Relaxed surfaces of MnRhB2 (P21/c)

Miller indices refer to the conventional cell with roughly a = 4.4 Å, b = 7.7 Å, c = 4.4 Å, beta = 93.1°. A slab's termination, or an adsorbate's site, needn't be the most stable one. Unless it was free, the lattice is the bulk crystal's, which may come from another functional.

A (100) slab (24 B, 12 Mn and 12 Rh atoms, net moment 36.7 μB), relaxed in r2SCAN:
48
Lattice="4.372 0 0 0 7.7974 0 0 0 26.3356" pbc="T T F"
B 0.62 0.643 7.262
B 2.806 3.256 7.262
Rh 2.866 1.104 7.351
Rh 0.68 2.795 7.351
B 3.83 4.462 8.087
B 1.644 7.234 8.087
Mn 1.718 5.036 8.24
Mn 3.904 6.66 8.24
B 2.716 0.431 9.332
B 0.53 3.468 9.332
Mn 0.525 1.123 9.409
Mn 2.711 2.776 9.409
B 1.584 4.448 10.445
Rh 3.749 5.021 10.417
Rh 1.563 6.675 10.417
B 3.77 7.248 10.445
Rh 2.665 1.116 11.55
Rh 0.479 2.782 11.55
B 0.45 0.513 11.566
B 2.636 3.386 11.566
B 3.702 4.407 12.629
Mn 1.523 5.041 12.639
Mn 3.709 6.655 12.639
B 1.516 7.289 12.629
B 2.607 0.509 13.707
Mn 0.414 1.143 13.696
Mn 2.6 2.756 13.696
B 0.421 3.39 13.707
B 1.487 4.411 14.77
Rh 3.644 5.015 14.786
Rh 1.458 6.681 14.786
B 3.673 7.285 14.77
B 0.353 0.549 15.891
Rh 2.559 1.123 15.919
Rh 0.373 2.776 15.919
B 2.539 3.349 15.891
Mn 1.412 5.022 16.927
Mn 3.598 6.675 16.927
B 3.592 4.329 17.003
B 1.406 7.367 17.003
Mn 0.219 1.137 18.095
Mn 2.405 2.762 18.095
B 2.479 0.563 18.248
B 0.293 3.336 18.248
Rh 3.443 5.002 18.984
Rh 1.257 6.694 18.984
B 1.316 4.541 19.073
B 3.502 7.155 19.073

A (001) slab (24 B, 12 Mn and 12 Rh atoms, net moment 37.6 μB), relaxed in r2SCAN:
48
Lattice="4.3641 0 0 0 7.7974 0 0 0 26.3649" pbc="T T F"
Mn 0.656 6.648 7.136
B 0.634 4.446 7.27
B 2.833 7.21 7.272
Rh 2.841 5.024 7.354
B 1.702 3.264 8.033
B 3.9 0.481 8.133
Rh 1.718 1.071 8.232
Mn 3.947 2.75 8.205
B 2.784 4.399 9.338
Mn 0.567 5.052 9.419
B 0.558 7.321 9.381
Rh 2.766 6.701 9.487
B 1.629 0.568 10.415
Mn 3.863 1.159 10.431
Rh 1.652 2.808 10.364
B 3.834 3.389 10.441
B 0.51 4.389 11.566
Rh 2.704 5.002 11.608
Mn 0.505 6.658 11.575
B 2.735 7.287 11.566
B 3.794 0.507 12.628
Rh 1.61 1.126 12.566
Mn 3.8 2.75 12.618
B 1.569 3.373 12.628
B 2.67 4.424 13.737
Mn 0.439 5.048 13.747
B 0.445 7.291 13.737
Rh 2.629 6.672 13.799
B 1.504 0.511 14.799
Mn 3.734 1.139 14.79
Rh 1.535 2.795 14.757
B 3.729 3.408 14.799
B 0.405 4.408 15.924
Mn 0.376 6.639 15.934
Rh 2.587 4.989 16.001
B 2.61 7.23 15.95
Rh 1.473 1.096 16.878
Mn 3.673 2.745 16.946
B 3.681 0.476 16.984
B 1.455 3.399 17.027
Rh 2.521 6.726 18.133
Mn 0.293 5.047 18.16
B 0.34 7.316 18.232
B 2.537 4.533 18.332
Rh 1.398 2.774 19.011
B 1.406 0.587 19.093
B 3.605 3.351 19.095
Mn 3.583 1.149 19.229

A (210) slab (40 B, 20 Mn and 20 Rh atoms, net moment 61.6 μB), relaxed in r2SCAN:
80
Lattice="4.372 0 0 0.1247 16.1935 0 0 0 23.5509" pbc="T T F"
B 3.952 5.536 7.241
B 2.852 1.558 7.279
Mn 0.667 2.12 7.266
Mn 1.792 6.12 7.298
B 0.703 9.713 7.311
B 1.787 13.788 7.378
Rh 2.97 10.113 7.498
Rh 3.98 14.222 7.527
B 0.665 4.278 7.724
B 3.891 0.232 7.753
Mn 2.854 3.678 7.788
Mn 4.007 7.685 7.763
B 1.737 8.324 7.757
B 2.893 12.355 7.831
Rh 0.798 11.795 7.883
Rh 1.807 15.908 7.888
B 1.682 4.948 9.227
B 2.819 8.925 9.208
B 0.574 0.947 9.31
B 3.929 13.012 9.259
Rh 2.839 1.511 9.512
Rh 3.833 5.531 9.481
Mn 0.65 9.586 9.476
Mn 1.783 13.657 9.553
Rh 0.637 3.113 9.867
Rh 1.645 7.139 9.868
Mn 2.835 11.201 9.874
Mn 3.965 15.26 9.929
B 3.876 7.691 10.018
B 0.677 11.778 10.045
B 2.767 3.669 10.097
B 1.786 15.862 10.079
B 2.732 0.352 11.426
B 3.825 4.366 11.415
B 0.569 8.429 11.392
B 1.724 12.502 11.391
Mn 0.551 0.972 11.539
Rh 2.796 9.001 11.489
Rh 3.896 13.102 11.51
Mn 1.635 4.98 11.558
Mn 2.737 2.529 11.993
Mn 3.821 6.537 12.012
Rh 0.601 10.6 12.041
B 0.547 3.143 12.136
B 1.64 7.157 12.125
Rh 1.701 14.702 12.061
B 2.772 11.2 12.16
B 3.928 15.274 12.159
B 1.605 3.84 13.454
B 2.711 7.841 13.472
B 3.819 11.925 13.506
B 0.62 16.011 13.533
Mn 0.532 8.443 13.622
Rh 2.727 0.37 13.683
Rh 3.735 4.396 13.684
Mn 1.662 12.501 13.677
Rh 1.533 5.999 14.039
Mn 2.714 10.045 13.997
Rh 0.539 1.978 14.07
Mn 3.847 14.117 14.075
B 3.798 6.562 14.241
B 2.69 2.562 14.324
B 0.568 10.691 14.292
B 1.678 14.777 14.343
Rh 2.69 7.795 15.662
B 1.604 11.348 15.719
Rh 3.698 11.908 15.668
B 3.707 3.232 15.827
Mn 1.518 3.831 15.763
B 0.481 7.277 15.798
B 2.76 15.379 15.794
Mn 0.49 16.018 15.787
Rh 0.517 9.481 16.024
Rh 1.527 13.59 16.053
B 2.709 9.915 16.173
B 3.793 13.99 16.24
Mn 2.58 1.389 16.253
B 0.42 1.973 16.31
Mn 3.705 5.389 16.285
B 1.52 5.951 16.271

A (012) slab (40 B, 20 Mn and 20 Rh atoms, net moment 63.2 μB), relaxed in r2SCAN:
80
Lattice="4.3641 0 0 -0.1249 16.1956 0 0 0 23.5692" pbc="T T F"
B 1.739 9.981 7.249
B 3.884 1.955 7.286
Mn 0.676 5.405 7.255
B 2.843 5.974 7.271
Mn 3.949 9.434 7.278
B 0.577 14.095 7.284
Rh 1.766 1.403 7.417
Rh 2.802 13.548 7.496
B 2.803 11.288 7.742
Mn 0.632 11.92 7.723
B 1.641 15.418 7.706
Mn 3.883 15.986 7.739
B 3.914 7.216 7.834
Rh 1.729 7.849 7.803
B 0.633 3.203 7.918
Rh 2.876 3.873 7.86
B 3.8 10.687 9.227
B 2.709 14.669 9.247
B 1.696 2.503 9.252
B 0.578 6.633 9.284
Rh 1.609 10.047 9.445
Mn 3.899 1.929 9.5
Rh 2.8 6.045 9.526
Mn 0.498 14.059 9.489
Rh 1.69 0.293 9.882
Mn 0.593 4.408 9.873
Mn 3.843 8.481 9.927
B 2.787 3.83 10.035
B 1.639 7.897 10.046
Rh 2.69 12.475 9.972
B 3.76 15.936 10.043
B 0.499 11.885 10.095
B 3.847 3.131 11.379
B 2.718 7.155 11.434
B 1.563 11.192 11.41
B 0.456 15.269 11.396
Rh 1.642 2.529 11.517
Mn 0.512 6.56 11.578
Mn 3.785 10.603 11.562
Rh 2.658 14.693 11.574
Mn 3.852 0.948 11.991
Rh 1.581 9.011 11.995
Mn 0.454 13.101 12.007
B 1.646 0.353 12.135
Rh 2.722 4.98 12.052
B 0.518 4.377 12.19
B 3.783 8.435 12.173
B 2.676 12.512 12.159
B 1.577 3.679 13.534
B 0.479 7.768 13.526
B 3.74 11.819 13.475
B 2.601 15.807 13.523
Rh 1.549 11.229 13.597
Mn 0.396 15.223 13.642
Mn 3.771 3.1 13.696
Rh 2.674 7.215 13.687
Rh 1.565 1.463 14.044
Mn 0.465 5.579 14.069
Mn 3.741 9.645 14.08
Rh 2.63 13.656 14.125
B 3.786 0.875 14.285
B 2.668 5.005 14.317
B 1.53 9.035 14.322
B 0.439 13.017 14.342
B 0.45 0.292 15.735
Rh 1.488 3.635 15.709
B 3.731 4.305 15.651
Mn 0.356 7.718 15.831
Mn 3.607 11.784 15.847
B 1.436 12.416 15.828
Rh 2.511 15.855 15.766
B 2.598 8.286 15.863
Rh 1.438 10.156 16.073
Rh 2.598 6.106 16.152
B 1.521 1.535 16.298
Mn 3.688 2.103 16.314
B 0.48 5.554 16.283
B 3.662 9.609 16.286
B 2.5 13.723 16.32
Mn 0.29 14.27 16.291
